Relaxed crystal structures

ScZrAu2 (Pm), relaxed in r2SCAN:
{"group": "Pm", "cell": {"a": 3.465, "b": 4.432, "c": 5.472, "beta": 106.01}, "sites": [["Sc", "1a", 0, 0, 0], ["Zr", "1b", 0.2691, 0.5, 0.5713], ["Au", "1a", 0.7173, 0, 0.4618], ["Au", "1b", 0.5457, 0.5, 0.1057]]}

ScTiSi2 (Amm2), relaxed in r2SCAN:
{"group": "Amm2", "cell": {"a": 3.643, "b": 3.731, "c": 9.625}, "sites": [["Sc", "2a", 0, 0, 0.15], ["Si", "2a", 0, 0, 0.4242], ["Ti", "2b", 0.5, 0, 0.8698], ["Si", "2b", 0.5, 0, 0.5885]]}

ScTiSi2 (Pbcm), relaxed in r2SCAN:
{"group": "Pbcm", "cell": {"a": 7.508, "b": 9.604, "c": 3.629}, "sites": [["Sc", "4d", 0.126, 0.3889, 0.25], ["Ti", "4d", 0.3793, 0.8906, 0.25], ["Si", "4d", 0.141, 0.6681, 0.25], ["Si", "4d", 0.3866, 0.1653, 0.25]]}

ScAlSi2 (P-3m1), relaxed in r2SCAN:
{"group": "P-3m1", "cell": {"a": 4.038, "c": 10.095}, "sites": [["Sc", "2c", 0, 0, 0.17], ["Si", "2d", "1/3", "2/3", -0.007], ["Si", "2d", "1/3", "2/3", 0.3363], ["Al", "2d", "1/3", "2/3", 0.5908]]}

ScTiSi2 (Pmn21), relaxed in r2SCAN:
{"group": "Pmn2_1", "cell": {"a": 3.631, "b": 7.007, "c": 5.139}, "sites": [["Sc", "2a", 0, 0.9282, 0.125], ["Ti", "2a", 0, 0.4348, 0.3767], ["Si", "2a", 0, 0.7763, 0.6421], ["Si", "2a", 0, 0.3045, 0.8563]]}
